Relaxed structures: amorphous Sb28Si10Se57S5

A learned potential made each cell by melting and quenching, and DFT then relaxed it at 0 K.

A cell of the glass, with its volume free (5 S, 28 Sb, 57 Se and 10 Si atoms), relaxed in r2SCAN+rVV10:
100
Lattice="14.5291 0 0 0 14.5291 0 0 0 14.5291" pbc="T T T"
Se 13.353 7.231 0.013
Si 0.864 8.272 0.081
Se 8.493 10.656 0.536
Se 12.219 10.684 0.527
Sb 7.64 6.309 0.674
Sb 0.149 11.645 0.839
S 2.924 13.125 1.2
Se 9.973 13.696 1.748
Se 13.223 3.81 1.986
Se 1.257 9.492 1.961
Se 4.968 2.389 2.067
Se 5.534 6.087 2.201
Sb 12.384 0.061 2.294
Se 8.656 3.575 2.277
Sb 2.706 3.706 2.472
Se 13.972 12.73 3.136
Sb 3.795 14.086 3.339
Se 6.041 12.664 3.414
Sb 6.354 4.05 3.564
Sb 14.277 6.617 3.593
Se 11.702 6.84 3.662
Se 4.559 9.02 3.663
Se 11.375 10.567 3.728
Se 1.573 1.761 3.777
Se 8.252 8.45 3.998
Sb 13.677 2.803 4.348
Se 3.521 5.221 4.554
Si 4.83 11.111 4.569
Si 12.146 8.74 4.85
Se 2.776 12.081 4.78
Se 11.139 2.975 4.905
Si 6.263 8.564 5.133
Se 14.349 8.623 5.305
Sb 9.426 10.301 5.361
Se 14.37 4.913 5.631
Se 10.918 13.664 5.635
Se 13.982 1.089 6.301
S 4.399 0.944 6.39
Se 6.096 10.481 6.39
Sb 8.465 13.634 6.387
Se 6.041 6.762 6.497
Sb 2.591 3.928 6.584
Se 8.126 1.722 6.71
S 11.031 8.904 6.681
Sb 11.458 1.401 6.926
Se 9.416 5.252 7.16
Se 13.969 11.981 7.288
Se 2.542 9.688 7.499
Sb 2.687 14.014 7.518
Se 5.018 3.996 7.816
Sb 11.774 6.064 7.907
Se 1.798 6.024 7.993
Sb 8.193 7.37 8.046
Se 4.821 12.754 8.235
Si 4.653 1.847 8.321
Si 0.78 10.654 8.59
Si 8.16 1.18 8.933
Si 3.734 10.931 9.021
Sb 12.146 11.157 8.959
Se 9.025 13.566 8.987
Se 12.359 3.823 9.188
Se 2.732 1.33 9.414
Sb 3.909 6.324 9.539
Se 13.798 9.203 9.491
Sb 0.404 3.87 9.849
Se 6.115 1.139 9.91
Se 10.852 7.497 9.9
S 5.222 9.784 9.942
S 9.354 2.532 10.037
Sb 12.71 0.454 10.068
Se 7.195 6.352 10.244
Se 1.943 11.865 10.162
Se 2.489 7.986 10.982
Sb 6.429 11.787 11.027
Se 12.852 12.589 11.089
Se 8.524 10.185 11.313
Se 3.375 4.526 11.414
Sb 9.453 5.821 11.4
Se 0.033 1.57 11.459
Sb 10.324 0.94 11.686
Se 14.328 5.469 11.821
Si 1.97 6.155 12.188
Se 0.775 9.79 12.907
Se 7.86 13.795 12.893
Sb 12.714 9.207 12.957
Se 4.895 11.306 13.053
Se 4.735 0.702 13.15
Se 7.048 4.584 13.328
Si 8.201 9.204 13.326
Se 9.898 7.625 13.377
Se 10.517 2.783 13.519
Sb 2.354 14.475 13.68
Se 6.28 8.114 13.838
Sb 10.01 12.473 13.964
Sb 13.829 2.672 14.064
Se 1.919 2.444 14.297
Se 13.281 0.114 14.377
Se 2.437 6.618 14.408
Sb 8.053 2.481 14.526
Sb 5.837 13.261 14.472

A cell of the glass, with its volume free (5 S, 28 Sb, 57 Se and 10 Si atoms), relaxed in r2SCAN+rVV10:
100
Lattice="14.5357 0 0 0 14.5357 0 0 0 14.5357" pbc="T T T"
Sb 1.73 2.74 0.539
Si 6.046 5.408 0.485
Sb 8.84 1.073 0.624
Sb 1.278 12.712 0.575
Se 8.412 12.996 1.032
Se 9.645 6.969 1.11
Se 5.311 11.061 1.222
Se 11.241 1.257 1.586
Se 0.777 4.996 1.567
Sb 12.012 5.992 1.556
Se 5.179 7.103 1.66
Se 0.057 0.96 1.811
Se 7.32 4.029 1.778
Se 1.989 9.422 2.005
Sb 10.778 12.751 2.133
Sb 5.373 13.366 2.486
Se 3.166 2.376 2.703
Si 8.78 5.591 2.687
Se 10.587 10.102 2.8
Si 3.769 10.599 2.832
S 13.809 11.633 3.33
S 3.185 12.563 3.456
Si 1.172 1.741 3.619
Sb 7.275 9.728 3.787
S 8.247 1.635 3.906
Se 10.404 4.601 3.853
Se 13.319 8 3.973
Si 12.462 10.14 4.048
Sb 10.731 1.613 4.17
Se 7.51 6.807 4.214
Sb 1.395 8.107 4.252
Se 4.769 9.415 4.514
Se 6.643 12.369 4.576
Se 10.425 13.464 4.636
Se 14.325 3.198 4.768
S 1.594 0.414 5.241
Sb 5.56 3.314 5.158
Se 5.211 0.754 5.443
Se 3.155 4.291 5.646
Sb 7.853 14.474 5.632
Sb 9.561 7.577 5.702
Sb 14.428 11.996 5.702
Se 1.71 10.074 5.929
Se 8.093 9.664 6.266
Se 12.219 10.684 6.269
Si 0.181 1.588 6.375
Se 12.963 0.177 6.683
Se 0.416 6.498 7.046
Se 4.46 7.419 7.149
Sb 4.124 12.137 7.16
Se 10.049 2.592 7.274
Si 4.159 5.207 7.455
Se 6.059 3.965 7.671
Sb 11.243 5.002 7.727
Se 8.902 6.102 7.677
Sb 14.211 8.766 8.186
Se 2.139 13.458 8.247
Sb 3.199 1.321 8.258
S 0.864 2.311 8.252
Se 6.04 13.334 8.446
Sb 11.632 1.182 8.731
Se 10.035 13.701 8.75
Se 11.842 7.859 8.857
Se 3.772 10.539 9.348
Se 3.227 4.859 9.544
Sb 0.692 5.629 9.531
Sb 4.141 7.796 9.735
Se 7.621 1.881 9.794
Se 6.757 7.785 10.119
Sb 6.226 11.268 10.085
Se 11.261 4.339 10.228
Se 9.634 10.508 10.151
Se 13.45 11.697 10.181
Se 0.971 8.091 10.394
Se 3.504 1.428 10.846
Sb 11.051 12.525 10.964
Sb 5.709 2.963 11.147
Sb 12.299 6.587 11.111
Sb 7.952 0.147 11.679
Sb 3.014 13.142 11.851
Se 10.019 7.252 12.116
Si 9.72 9.496 12.219
Se 5.437 12.34 12.297
Si 6.521 7.836 12.393
Se 1.278 5.175 12.535
Sb 13.758 10.775 12.637
Se 4.347 8.41 12.795
Se 10.071 1.09 12.859
Se 7.278 5.798 13.127
Se 6.258 1.491 13.219
Se 2.015 10.97 13.196
Se 7.691 9.586 13.326
Se 11.02 10.78 13.524
Se 13.577 13.108 13.814
Se 12.337 4.373 13.929
Se 4.213 4.358 14.079
Si 14.26 5.586 14.083
Se 3.074 14.392 14.148
Sb 3.092 6.727 14.499
Se 13.507 7.684 14.511

A cell of the glass, with its volume free (5 S, 28 Sb, 57 Se and 10 Si atoms), relaxed in r2SCAN+rVV10:
100
Lattice="14.5548 0 0 0 14.5548 0 0 0 14.5548" pbc="T T T"
Sb 10.388 14.444 0.137
Se 3.766 5.783 0.249
Se 3.248 12.085 0.173
Sb 14.393 13.841 0.218
Si 5.306 13.051 0.409
Se 7.788 5.312 0.527
Sb 3.941 3.205 0.638
Se 10.427 2.944 0.828
Sb 7.042 7.809 0.838
Sb 12.702 4.452 0.912
Se 6.656 11.263 0.989
Se 13.073 8.019 1.245
Se 14.299 2.355 1.52
Se 9.347 8.497 1.773
Se 2.693 8.627 1.837
Se 12.313 13.771 1.829
Sb 12.597 10.71 1.946
Se 5.051 0.079 2.001
Se 8.675 14.537 2.121
Sb 8.72 11.969 2.5
Sb 2.84 13.262 2.485
Si 6.945 4.974 2.587
Se 0.776 5.596 2.742
Sb 3.473 6.26 2.77
Si 10.399 3.387 3.045
Se 5.17 3.596 2.987
Se 0.309 11.267 3.03
Se 11.754 5.192 3.277
Se 6.404 7.081 3.341
Sb 0.719 8.579 3.491
Sb 0.375 3.272 3.813
Se 8.306 3.625 3.923
Se 3.954 11.366 3.86
Se 11.361 10.152 4.196
Se 2.458 1.884 4.301
Se 11.186 1.673 4.354
Se 7.639 11.868 4.889
Se 9.818 7.273 5.258
Se 2.276 8.359 5.679
Sb 12.714 3.127 5.84
Se 13.298 7.069 5.84
Si 3.826 12.483 5.827
Se 4.811 14.55 5.832
Sb 13.113 9.698 6.036
Sb 8.348 14.047 6.077
Se 1.642 12.981 6.296
Se 13.879 0.894 6.478
Sb 9.282 5.033 6.554
Se 6.691 5.353 6.686
Si 0.837 6.969 6.742
Sb 2.47 0.842 6.792
S 1.378 4.882 6.78
Se 4.865 10.961 7.148
Se 10.703 13.428 7.192
Si 9.752 8.166 7.337
Se 7.73 9.169 7.641
Se 11.343 9.717 7.895
Se 8.287 2.539 8.291
S 7.424 13.336 8.258
S 4.373 7.506 8.488
Sb 6.845 6.986 8.742
Se 9.953 6.374 8.768
S 0.732 7.434 8.84
Sb 13.107 0.567 9.005
Si 9.387 13.119 9.013
Se 11.866 2.972 9.156
Sb 0.768 4.988 9.227
Sb 3.445 10.972 9.313
Se 14.345 12.34 9.739
Se 3.627 13.565 9.653
Si 9.863 2.176 9.897
Se 0.76 1.559 9.956
Se 9.7 11.156 10.143
Sb 6.926 3.618 10.286
Se 5.682 1.365 10.351
Si 3.835 6.823 10.419
Se 3.027 4.698 10.459
S 5.516 10.482 10.633
Se 9.955 0.019 10.726
Sb 1.559 13.941 11.198
Sb 12.481 6.325 11.519
Se 2.53 8.416 11.478
Se 9.147 3.375 11.681
Se 5.62 6.719 11.85
Se 13.1 8.841 11.784
Sb 12.662 12.262 11.769
Sb 8.271 11.425 12.344
Si 4.976 1.238 12.53
Se 8.401 8.822 12.507
Sb 4.812 9.123 12.551
Se 13.07 0.213 12.743
Se 2.787 1.415 12.892
Se 0.043 5.676 12.916
Se 6.079 13.801 12.971
Se 10.649 6.111 13.368
Se 14.372 11.452 13.631
Se 6.045 2.883 13.694
Sb 0.206 8.209 13.771
Sb 10.626 8.652 14.041
Se 10.276 11.855 14.015

A cell of the glass, with its volume free (5 S, 28 Sb, 57 Se and 10 Si atoms), relaxed in r2SCAN+rVV10:
100
Lattice="14.5438 0 0 0 14.5438 0 0 0 14.5438" pbc="T T T"
Se 1.3 11.805 0.107
Se 12.311 12.863 0.347
Sb 5.879 0.562 0.395
Se 2.772 6.869 0.373
Sb 8.643 8.587 0.475
S 5.453 4.455 0.846
Si 4.969 6.537 0.77
Se 10.305 5.819 0.855
Se 4.845 12.769 0.945
Sb 14.364 9.238 1.35
Sb 10.096 3.293 1.472
Sb 2.491 13.697 1.527
Se 1.803 3.627 1.83
Se 13.862 6.706 1.935
Se 10.575 9.751 1.923
Si 4.026 3.605 2.218
Se 5.864 7.75 2.508
Se 4.745 1.446 2.614
Se 2.16 9.278 2.569
Se 8.303 0.404 2.723
Se 14.035 0.654 2.741
Sb 1.736 6.176 2.74
S 7.418 11.261 2.981
Se 13.604 10.941 3.242
Se 8.032 4.289 3.485
Se 12.156 3.824 3.663
Si 9.29 10.45 3.652
Sb 11.756 1.169 3.86
Si 1.182 10.748 3.992
Se 2.656 12.503 3.97
Si 8.075 13.062 3.96
Se 4.137 4.447 4.349
Se 10.166 12.347 4.631
Sb 7.34 2.06 4.657
Sb 5.846 6.392 4.751
Sb 0.191 14.05 5.021
Se 12.17 7.724 5.158
Se 2.033 1.365 5.254
Sb 10.194 4.581 5.292
Se 8.693 8.917 5.287
Se 3.981 8.132 5.446
Se 6.619 13.569 5.598
S 0.767 10.147 5.995
Se 9.561 2.174 6.139
Sb 14.28 3.293 6.068
Se 0.87 5.76 6.075
Se 12.695 0.761 6.26
Si 10.657 8.723 6.516
Sb 13.338 6.774 7.356
Sb 7.734 11.923 7.422
Se 12.207 4.365 7.463
Se 11.268 10.709 7.495
Se 7.771 5.046 7.59
Se 4.199 4.782 7.65
Sb 3.186 7.21 7.707
Sb 2.164 11.184 7.732
Sb 2.527 0.846 7.8
Se 0.8 13.407 7.976
Se 6.078 1.699 8.205
Se 10.309 7.354 8.321
Se 0.57 2.473 8.493
Si 5.948 5.655 8.849
Se 5.557 12.588 8.82
Se 8.942 13.767 8.82
Se 5.395 7.796 9.135
S 0.576 9.956 9.135
Sb 8.029 3.122 9.327
Si 6.812 14.418 9.361
Sb 10.712 9.547 9.8
Se 8.103 9.688 9.757
Sb 1.674 4.971 9.985
Se 13.705 5.435 10.413
Se 6.471 4.63 10.83
Se 2.879 14.364 10.838
Sb 0.669 1.13 11.406
Sb 4.429 1.872 11.428
Sb 7.536 11.616 11.442
Se 11.203 0.833 11.549
Se 10.698 4.528 11.473
Se 2.339 7.141 11.45
Sb 1.09 10.45 11.49
Se 14.025 12.606 11.501
Se 6.802 0.464 11.552
Se 4.805 10.649 11.554
Se 10.254 11.685 11.971
Se 1.907 3.393 12.109
Se 13.576 9.08 12.283
Sb 0.05 6.685 12.568
Si 10.734 2.668 12.821
Se 10.087 8.106 12.935
Sb 8.997 5.659 13.148
Se 5.975 7.38 13.45
Sb 10.333 13.758 13.435
Si 14.222 13.158 13.715
S 3.993 1.637 13.831
Se 8.643 2.644 13.792
Sb 5.004 9.888 13.921
Se 0.47 0.738 13.96
Se 7.492 10.887 14.056
Se 12.215 2.735 14.527

A cell of the glass, with its volume free (5 S, 28 Sb, 57 Se and 10 Si atoms), relaxed in r2SCAN+rVV10:
100
Lattice="14.5209 0 0 0 14.5209 0 0 0 14.5209" pbc="T T T"
Se 4.303 5.141 0.012
Se 0.56 5.844 0.093
S 5.263 9.044 0.23
Sb 7.372 11.677 0.256
Se 14.123 11.621 1.013
Si 2.462 5.465 1.302
Sb 5.872 6.894 1.256
Se 12.976 2.835 1.435
Sb 3.739 13.21 1.438
Se 5.491 1.94 1.564
Si 0.704 2.371 1.606
Se 9.429 2.452 1.922
Se 11.62 6.904 2.141
Se 2.812 7.512 2.35
Sb 7.208 3.708 2.492
Se 11.413 13.984 2.498
Se 8.501 8.956 2.661
Se 4.441 11.196 2.801
Se 0.534 0.514 2.946
Se 1.981 3.819 2.857
Si 12.84 1.147 3.043
Se 7.483 13.64 3.14
Si 6.035 0.846 3.465
Si 10.003 7.549 3.611
Sb 11.466 4.566 3.686
Sb 14.287 6.794 3.822
Sb 9.552 0.743 3.911
Se 14.245 9.347 4.147
Sb 9.631 10.755 4.343
Se 4.039 0.229 4.368
Se 9.074 5.579 4.438
S 5.006 5.468 4.524
Si 3.495 6.944 4.49
Se 6.998 2.486 4.791
Se 12.123 2.051 5.007
Sb 4.551 12.341 5.246
Se 10.827 8.722 5.384
Se 4.478 8.787 5.398
Sb 6.609 7.166 5.525
Se 1.921 12.109 5.478
Se 12.755 5.714 5.658
Se 1.694 6.279 5.672
Se 7.546 10.735 5.879
Sb 1.337 9.554 6.174
Se 13.986 14.167 6.331
Se 3.552 3.101 6.91
Se 10.754 11.792 7.178
Se 8.035 14.402 7.301
Si 8.557 12.141 7.384
Sb 0.773 2.794 7.668
Sb 11.837 14.507 7.731
Se 14.022 10.499 7.772
Se 6.532 6.268 7.88
Se 4.453 13.811 7.973
Sb 0.768 12.73 8.052
Sb 9.656 6.756 8.17
Sb 3.325 5.642 8.317
Si 6.516 13.596 8.836
Se 12.818 2.386 8.939
Se 7.333 2.94 8.941
Se 11.947 8.013 8.914
Se 0.853 5.024 9.005
Sb 4.408 1.959 9.051
S 7.45 11.698 9.171
Se 2.567 8.206 9.288
Sb 4.995 9.087 9.514
Se 1.718 1.303 9.633
Se 10.196 4.658 9.689
Se 13.008 13.247 9.741
Se 8.414 8.174 9.926
Se 4.142 4.454 10.598
S 4.355 11.193 10.599
Sb 6.782 4.926 10.704
Sb 12.376 5.708 10.698
Se 9.953 1.007 10.847
Si 7.778 1.721 10.846
Se 6.25 0.013 10.92
Sb 10.651 9.015 10.949
Sb 1.955 10.785 10.882
Sb 13.816 1.048 10.95
S 5.187 7.659 11.579
Se 13.399 10.559 11.849
Se 1.747 13.176 12.18
Sb 11.147 12.002 12.301
Se 12.909 3.595 12.495
Se 7.61 10.333 12.476
Se 7.278 3.082 12.585
Se 11.261 7.089 12.62
Sb 0.934 4.085 12.704
Si 6.454 8.483 13.077
Se 2.111 9.472 13.185
Se 8.666 13.414 13.221
Se 12.466 14.052 13.384
Sb 10.297 0.946 13.483
Se 7.682 6.706 13.875
Se 5.27 12.9 13.91
Se 1.63 1.936 14.093
Sb 13.21 9.503 14.188
Sb 1.792 11.748 14.313
Se 10.804 10.494 14.411

A cell of the glass, with its volume free (5 S, 28 Sb, 57 Se and 10 Si atoms), relaxed in r2SCAN+rVV10:
100
Lattice="14.4564 0 0 0 14.4564 0 0 0 14.4564" pbc="T T T"
Si 8.738 14.278 0.244
Se 10.588 6.52 0.366
Sb 10.472 9.188 0.593
Sb 9.308 3.033 0.918
Se 4.252 1.773 1.096
Se 1.02 11.334 1.134
Se 10.056 12.645 1.127
Sb 4.573 4.414 1.199
Se 2.207 8.012 1.29
S 12.704 9.486 1.432
Sb 0.499 6.069 1.564
S 4.77 10.317 1.62
Si 14.367 13.282 1.555
Se 6.229 7.289 1.791
Se 7.806 1.112 1.883
S 1.343 0.32 2.048
Se 11.502 2.261 2.506
Si 10.277 6.629 2.633
Sb 3.883 12.449 2.563
Se 9.354 8.675 2.989
Si 5.329 8.934 3.137
Se 2.25 4.928 3.151
S 9.004 5.038 3.267
Se 13.17 12.822 3.442
Sb 10.765 13.848 3.365
Se 5.693 3.788 3.467
Se 12.173 6.473 3.857
Sb 12.266 9.149 3.853
Se 5.828 13.675 3.94
Sb 6.838 6.064 3.998
Se 0.416 9.171 4.199
Sb 2.233 2.535 4.335
Se 3.709 7.933 4.428
Se 14.186 1.977 4.625
Se 6.625 9.933 4.706
Se 10.036 11.627 4.753
Sb 10.912 3.027 4.943
Se 2.836 11.677 4.908
Se 8.465 2.113 5.221
Sb 4.282 13.722 5.997
Sb 4.417 9.762 6.183
Si 0.162 8.759 6.421
Se 11.519 0.924 6.463
Se 2.312 3.394 6.743
Sb 4.566 4.825 6.7
Se 0.377 6.479 6.747
Sb 11.582 11.597 6.834
Sb 8.097 13.182 6.831
Se 12.342 9.06 7.002
Se 5.612 2.381 7.12
Se 0.564 13.734 7.142
Sb 13.937 1.702 7.183
Se 7.4 5.864 7.406
Se 5.73 12.264 7.626
Sb 8.117 2.792 7.746
Se 1.654 9.79 7.704
Se 9.295 11.269 8.17
Se 11.65 4.688 8.355
Se 8.31 0.349 8.967
Se 3.975 5.554 9.1
Sb 1.497 6.817 9.078
Se 9.651 8.118 9.161
Si 7.608 7.072 9.268
Se 5.907 8.67 9.258
Si 0.716 13.413 9.386
Sb 11.075 13.771 9.553
Sb 4.214 2.645 9.756
S 2.404 12.205 9.967
Se 0.565 4.523 10.07
Si 12.943 5.385 10.108
Se 13.125 7.687 10.076
Sb 10.464 3.282 10.229
Se 13.37 12.324 10.21
Se 5.063 0.101 10.4
Se 1.284 0.894 10.522
Se 12.249 1.423 10.516
Se 6.602 3.367 10.497
Si 3.02 13.952 11.064
Se 7.757 6.077 11.34
Sb 7.796 12.291 11.417
Sb 9.589 7.863 11.696
Sb 5.25 9.312 11.674
Se 10.264 12.722 11.851
Se 11.733 4.795 11.963
Se 1.613 8.852 12.146
Se 3.606 3.132 12.342
Sb 13.654 7.933 12.643
Se 7.712 9.739 12.602
Se 12.426 10.181 12.68
Se 4.705 7.025 12.834
Sb 5.985 2.195 12.855
Sb 0.183 11.806 13.072
Se 2.982 13.496 13.322
Se 9.828 1.341 13.394
Se 1.43 5.326 13.629
Si 2.546 7.326 13.597
Se 6.943 13.259 13.673
Se 13.316 13.835 14.058
Sb 2.018 1.317 14.25
Se 6.873 4.282 14.212
